Relaxed structures: Fddd TiSi2(111) on I4/mmm NbGa3(001)

4 cells of TiSi2(111) on 6 of NbGa3(001), with [2-1-1] along [100]; the film is strained by −0.2% and −4.6% in the plane and +1.5% along its normal. The learned potential PET-MAD placed the film on the substrate, for up to three pairs of terminations. DFT then relaxed up to 6 Å on each side of the interface, with the rest of the substrate held and the rest of the film rigid, and the same atoms of each slab alone.

The interface (54 Ga, 18 Nb, 64 Si and 32 Ti atoms), relaxed in r2SCAN+rVV10:
168
Lattice="7.5579 0 0 0 11.3368 0 0 0 40.32" pbc="T T F"
Ga 1.885 0.005 6.674
Ga 5.664 0.005 6.674
Ga 0.001 1.897 6.687
Ga 3.78 1.897 6.687
Ga 1.885 3.784 6.674
Ga 5.664 3.784 6.674
Ga 0.001 5.676 6.687
Ga 3.78 5.676 6.687
Ga 1.885 7.563 6.674
Ga 5.664 7.563 6.674
Ga 0.001 9.454 6.687
Ga 3.78 9.454 6.687
Ga 1.895 1.889 8.847
Ga 5.674 1.889 8.847
Ga 1.895 5.668 8.847
Ga 5.674 5.668 8.847
Ga 1.895 9.447 8.847
Ga 5.674 9.447 8.847
Nb 0.003 3.777 9.008
Nb 3.782 3.777 9.008
Nb 0.003 7.556 9.008
Nb 3.782 7.556 9.008
Nb 0.003 11.335 9.008
Nb 3.782 11.335 9.008
Ga 1.891 0.002 11.108
Ga 5.67 0.002 11.108
Ga 0.003 1.89 11.108
Ga 3.782 1.89 11.108
Ga 1.891 3.781 11.108
Ga 5.67 3.781 11.108
Ga 0.003 5.668 11.108
Ga 3.782 5.668 11.108
Ga 1.891 7.56 11.108
Ga 5.67 7.56 11.108
Ga 0.003 9.447 11.108
Ga 3.782 9.447 11.108
Ga 0.003 0.009 13.316
Ga 3.778 0.007 13.31
Nb 1.891 1.903 13.332
Nb 5.67 1.898 13.322
Ga 0.001 3.773 13.31
Ga 3.779 3.776 13.301
Nb 1.883 5.658 13.32
Nb 5.671 5.657 13.306
Ga 0.005 7.558 13.29
Ga 3.774 7.56 13.284
Nb 1.881 9.452 13.288
Nb 5.676 9.453 13.291
Ga 3.748 5.66 15.433
Ga 5.711 7.596 15.421
Ga 3.77 9.469 15.448
Ga 5.667 0.001 15.496
Ga 0.005 1.879 15.517
Ga 3.784 1.891 15.528
Ga 1.907 3.745 15.529
Ga 5.667 3.743 15.522
Ga 0.03 5.656 15.484
Ga 1.847 7.609 15.495
Ga 0.009 9.479 15.527
Ga 1.885 11.331 15.506
Nb 3.833 7.579 17.416
Nb 3.709 0.008 17.581
Ga 5.571 5.635 17.561
Nb 0.065 11.324 17.618
Nb 0.027 3.745 17.702
Nb 7.461 7.605 17.7
Nb 3.775 3.697 17.795
Ga 1.918 5.691 17.78
Ga 5.76 1.805 18.035
Ga 5.554 9.536 17.971
Ga 1.872 1.873 18.153
Ga 2.033 9.415 18.326
Si 7.062 5.468 19.451
Si 3.903 1.54 19.626
Si 7.474 9.718 19.561
Si 3.178 7.364 19.709
Si 0.26 2.072 20.02
Si 4.14 5.052 20.125
Si 4.048 10.362 20.131
Ti 1.745 0.039 20.503
Ti 5.642 3.153 20.537
Si 0.29 7.519 20.46
Ti 5.465 8.309 20.547
Ti 1.712 5.566 20.668
Ti 6.3 0.167 21.235
Ti 2.559 2.955 21.367
Ti 2.441 8.665 21.592
Ti 6.223 5.775 21.708
Si 3.986 0.949 21.939
Si 0.233 3.81 21.949
Si 3.908 6.687 21.988
Si 0.168 9.582 21.971
Si 0.937 1.113 22.672
Si 4.709 9.557 22.728
Si 4.696 3.893 22.755
Si 0.934 6.687 22.859
Si 6.241 2.017 23.069
Si 2.471 4.8 23.149
Si 2.466 10.579 23.132
Si 6.253 7.721 23.17
Si 3.212 2.124 24.001
Si 6.966 10.63 24.045
Si 6.997 4.902 24.061
Si 3.197 7.785 24.053
Ti 4.676 0.159 24.375
Ti 0.901 2.956 24.402
Ti 4.686 5.821 24.387
Ti 0.9 8.687 24.38
Ti 1.643 0.241 25.286
Ti 5.422 3.075 25.286
Ti 1.643 5.909 25.286
Ti 5.422 8.743 25.286
Si 6.914 1.136 25.652
Si 3.135 3.97 25.652
Si 6.914 6.804 25.652
Si 3.135 9.638 25.652
Si 3.889 1.19 26.553
Si 0.11 4.024 26.553
Si 3.889 6.858 26.553
Si 0.11 9.692 26.553
Si 1.635 2.15 26.895
Si 5.413 4.984 26.895
Si 1.635 7.819 26.895
Si 5.413 10.653 26.895
Si 6.166 2.202 27.788
Si 2.387 5.036 27.788
Si 6.166 7.87 27.788
Si 2.387 10.704 27.788
Ti 0.1 0.267 28.161
Ti 3.878 3.102 28.161
Ti 0.1 5.936 28.161
Ti 3.878 8.77 28.161
Ti 4.62 0.349 29.028
Ti 0.841 3.183 29.028
Ti 4.62 6.018 29.028
Ti 0.841 8.852 29.028
Si 2.32 1.204 29.39
Si 6.098 4.038 29.39
Si 2.32 6.872 29.39
Si 6.098 9.706 29.39
Si 6.857 1.329 30.316
Si 3.078 4.163 30.316
Si 6.857 6.997 30.316
Si 3.078 9.832 30.316
Si 4.589 2.265 30.669
Si 0.81 5.099 30.669
Si 4.589 7.933 30.669
Si 0.81 10.768 30.669
Si 1.576 2.358 31.369
Si 5.355 5.193 31.369
Si 1.576 8.027 31.369
Si 5.355 10.861 31.369
Ti 3.038 0.399 32.003
Ti 6.817 3.233 32.003
Ti 3.038 6.067 32.003
Ti 6.817 8.901 32.003
Ti 7.503 0.489 32.759
Ti 3.724 3.324 32.759
Ti 7.503 6.158 32.759
Ti 3.724 8.992 32.759
Si 5.263 1.513 33.195
Si 1.485 4.348 33.195
Si 5.263 7.182 33.195
Si 1.485 10.016 33.195
Si 1.632 2.061 33.713
Si 5.411 4.895 33.713
Si 1.632 7.729 33.713
Si 5.411 10.563 33.713

The strained slab of Fddd TiSi2(111) alone (64 Si and 32 Ti atoms), relaxed in r2SCAN+rVV10:
96
Lattice="7.5579 0 0 0 11.3368 0 0 0 28" pbc="T T F"
Si 3.864 1.49 6.921
Si 0.086 4.324 6.921
Si 3.864 7.159 6.921
Si 0.085 9.993 6.921
Si 0.255 2.051 7.528
Si 4.034 4.886 7.528
Si 0.255 7.72 7.528
Si 4.034 10.554 7.528
Ti 1.771 0.217 7.913
Ti 5.55 3.051 7.913
Ti 1.771 5.886 7.913
Ti 5.55 8.72 7.913
Ti 6.238 0.297 8.693
Ti 2.459 3.131 8.693
Ti 6.238 5.965 8.693
Ti 2.459 8.8 8.693
Si 3.959 1.206 9.283
Si 0.181 4.04 9.283
Si 3.959 6.875 9.283
Si 0.181 9.709 9.283
Si 0.905 1.272 10.024
Si 4.684 4.106 10.024
Si 0.905 6.94 10.024
Si 4.684 9.774 10.024
Si 6.227 2.212 10.389
Si 2.448 5.046 10.389
Si 6.227 7.88 10.39
Si 2.448 10.714 10.389
Si 3.17 2.312 11.302
Si 6.949 5.146 11.302
Si 3.17 7.98 11.302
Si 6.949 10.815 11.302
Ti 4.649 0.347 11.661
Ti 0.87 3.182 11.661
Ti 4.649 6.016 11.661
Ti 0.87 8.85 11.661
Ti 1.62 0.435 12.562
Ti 5.399 3.269 12.562
Ti 1.62 6.104 12.562
Ti 5.399 8.938 12.562
Si 6.891 1.33 12.929
Si 3.112 4.165 12.929
Si 6.891 6.999 12.929
Si 3.112 9.833 12.929
Si 3.866 1.384 13.83
Si 0.087 4.218 13.83
Si 3.866 7.053 13.83
Si 0.087 9.887 13.83
Si 1.611 2.345 14.171
Si 5.39 5.179 14.171
Si 1.611 8.013 14.171
Si 5.39 10.847 14.171
Si 6.142 2.396 15.065
Si 2.364 5.23 15.065
Si 6.142 8.065 15.065
Si 2.364 10.899 15.065
Ti 0.076 0.462 15.438
Ti 3.855 3.296 15.438
Ti 0.076 6.13 15.438
Ti 3.855 8.965 15.438
Ti 4.596 0.544 16.305
Ti 0.817 3.378 16.305
Ti 4.596 6.212 16.305
Ti 0.817 9.046 16.305
Si 2.296 1.398 16.667
Si 6.075 4.232 16.667
Si 2.296 7.067 16.667
Si 6.075 9.901 16.667
Si 6.834 1.524 17.593
Si 3.055 4.358 17.593
Si 6.834 7.192 17.593
Si 3.055 10.026 17.593
Si 4.566 2.459 17.945
Si 0.787 5.294 17.945
Si 4.566 8.128 17.945
Si 0.787 10.962 17.945
Si 1.553 2.553 18.646
Si 5.331 5.387 18.646
Si 1.553 8.221 18.646
Si 5.331 11.056 18.646
Ti 3.014 0.594 19.28
Ti 6.793 3.428 19.28
Ti 3.014 6.262 19.28
Ti 6.793 9.096 19.28
Ti 7.48 0.684 20.036
Ti 3.701 3.518 20.036
Ti 7.48 6.352 20.036
Ti 3.701 9.187 20.036
Si 5.24 1.708 20.472
Si 1.461 4.542 20.472
Si 5.24 7.376 20.472
Si 1.461 10.21 20.472
Si 1.608 2.255 20.99
Si 5.387 5.089 20.99
Si 1.608 7.924 20.99
Si 5.387 10.758 20.99

The interface (54 Ga, 18 Nb, 64 Si and 32 Ti atoms), relaxed in r2SCAN+rVV10:
168
Lattice="7.5579 0 0 0 11.3368 0 0 0 40.32" pbc="T T F"
Ga 0.009 3.773 6.639
Ga 3.788 3.773 6.639
Ga 0.009 7.551 6.639
Ga 3.788 7.551 6.639
Ga 0.009 11.33 6.639
Ga 3.788 11.33 6.639
Nb 1.894 1.888 7.114
Nb 5.673 1.888 7.114
Nb 1.894 5.667 7.114
Nb 5.673 5.667 7.114
Nb 1.894 9.446 7.114
Nb 5.673 9.446 7.114
Ga 1.894 -0.001 9.149
Ga 5.673 -0.001 9.149
Ga 0.004 1.89 9.149
Ga 3.783 1.89 9.149
Ga 1.894 3.778 9.149
Ga 5.673 3.778 9.149
Ga 0.004 5.669 9.149
Ga 3.783 5.669 9.149
Ga 1.894 7.557 9.149
Ga 5.673 7.557 9.149
Ga 0.004 9.448 9.149
Ga 3.783 9.448 9.149
Ga 1.893 1.888 11.264
Ga 5.672 1.888 11.264
Ga 1.893 5.667 11.264
Ga 5.672 5.667 11.264
Ga 1.893 9.446 11.264
Ga 5.672 9.446 11.264
Nb 0.002 -0.001 11.403
Nb 3.781 -0.001 11.403
Nb 0.002 3.778 11.403
Nb 3.781 3.778 11.403
Nb 0.002 7.557 11.403
Nb 3.781 7.557 11.403
Ga 5.676 0.009 13.522
Ga 0.011 1.889 13.513
Ga 3.792 1.893 13.527
Ga 1.903 3.785 13.521
Ga 5.664 3.778 13.508
Ga 3.778 5.66 13.514
Ga 7.552 5.678 13.516
Ga 1.874 7.564 13.506
Ga 5.673 7.565 13.506
Ga 0.005 9.455 13.52
Ga 3.782 9.471 13.515
Ga 1.9 11.336 13.519
Ga 0.003 3.8 15.615
Ga 3.761 7.577 15.575
Ga 0.014 0.014 15.682
Ga 3.803 0.01 15.724
Ga 3.775 3.801 15.743
Nb 5.631 5.68 15.712
Ga 7.545 7.574 15.703
Nb 1.878 9.443 15.727
Nb 1.939 1.896 15.782
Nb 5.696 1.918 15.79
Nb 5.69 9.467 15.83
Nb 1.871 5.704 15.855
Ga 1.857 0.029 17.751
Ga 0.083 1.945 17.796
Ga 7.522 5.655 17.784
Ga 5.6 7.533 17.778
Ga 3.819 9.416 17.784
Ga 1.879 3.751 17.858
Ga 5.634 3.851 17.862
Ga 3.772 5.767 17.933
Ga 5.714 0.016 17.965
Ga 3.901 1.87 18.009
Ga 1.865 7.657 18.035
Ga 0.04 9.476 18.037
Si 6.827 7.156 19.834
Si 2.715 10.311 19.768
Si 3.031 4.447 19.93
Si 6.821 1.51 20.017
Si 6.804 4.815 20.095
Si 6.858 10.497 20.348
Si 3.138 7.881 20.449
Si 3.135 2.107 20.459
Ti 4.686 0.288 20.78
Ti 0.938 3.193 20.833
Ti 0.874 8.767 20.802
Ti 4.671 6.032 20.857
Ti 1.545 0.383 21.607
Ti 5.359 3.194 21.565
Ti 1.589 6.009 21.625
Ti 5.374 8.823 21.66
Si 3.102 9.786 22.142
Si 6.839 1.298 22.328
Si 3.103 4.117 22.285
Si 6.876 6.938 22.256
Si 0.048 4.179 22.942
Si 0.048 9.821 22.945
Si 3.833 1.321 22.952
Si 3.817 6.995 22.986
Si 1.587 2.258 23.332
Si 5.368 5.088 23.317
Si 1.584 7.925 23.319
Si 5.358 10.74 23.323
Si 6.085 8.031 24.248
Si 2.303 10.863 24.216
Si 6.081 2.38 24.286
Si 2.308 5.203 24.26
Ti 0.013 0.403 24.607
Ti 3.788 3.232 24.622
Ti 0.008 6.069 24.623
Ti 3.784 8.915 24.61
Ti 4.53 0.487 25.498
Ti 0.751 3.321 25.498
Ti 4.53 6.155 25.498
Ti 0.751 8.99 25.498
Si 2.243 1.382 25.865
Si 6.022 4.216 25.865
Si 2.243 7.051 25.865
Si 6.022 9.885 25.865
Si 6.776 1.436 26.766
Si 2.997 4.27 26.766
Si 6.776 7.105 26.766
Si 2.997 9.939 26.766
Si 4.522 2.397 27.107
Si 0.743 5.231 27.107
Si 4.522 8.065 27.107
Si 0.743 10.899 27.107
Si 1.495 2.448 28.001
Si 5.274 5.282 28.001
Si 1.495 8.116 28.001
Si 5.274 10.95 28.001
Ti 2.987 0.514 28.373
Ti 6.766 3.348 28.373
Ti 2.987 6.182 28.373
Ti 6.766 9.016 28.373
Ti 7.507 0.596 29.241
Ti 3.728 3.43 29.241
Ti 7.507 6.264 29.241
Ti 3.728 9.098 29.241
Si 5.207 1.45 29.602
Si 1.428 4.284 29.602
Si 5.207 7.118 29.602
Si 1.428 9.953 29.602
Si 2.187 1.575 30.528
Si 5.966 4.41 30.528
Si 2.187 7.244 30.528
Si 5.966 10.078 30.528
Si 7.476 2.511 30.881
Si 3.697 5.346 30.881
Si 7.476 8.18 30.881
Si 3.697 11.014 30.881
Si 4.463 2.605 31.582
Si 0.684 5.439 31.582
Si 4.463 8.273 31.582
Si 0.684 11.107 31.582
Ti 5.925 0.645 32.215
Ti 2.146 3.479 32.215
Ti 5.925 6.314 32.215
Ti 2.146 9.148 32.215
Ti 2.832 0.736 32.972
Ti 6.611 3.57 32.972
Ti 2.832 6.404 32.972
Ti 6.611 9.238 32.972
Si 0.593 1.76 33.408
Si 4.372 4.594 33.408
Si 0.593 7.428 33.408
Si 4.372 10.262 33.408
Si 4.519 2.307 33.926
Si 0.74 5.141 33.926
Si 4.519 7.975 33.926
Si 0.74 10.809 33.926
